Relaxed crystal structures

KFeO3 (P4mm), relaxed in r2SCAN:
{"group": "P4mm", "cell": {"a": 3.564, "c": 5.05}, "sites": [["K", "1a", 0, 0, 0], ["Fe", "1b", 0.5, 0.5, 0.5045], ["O", "1b", 0.5, 0.5, 0.8312], ["O", "2c", 0.5, 0, 0.4231]]}
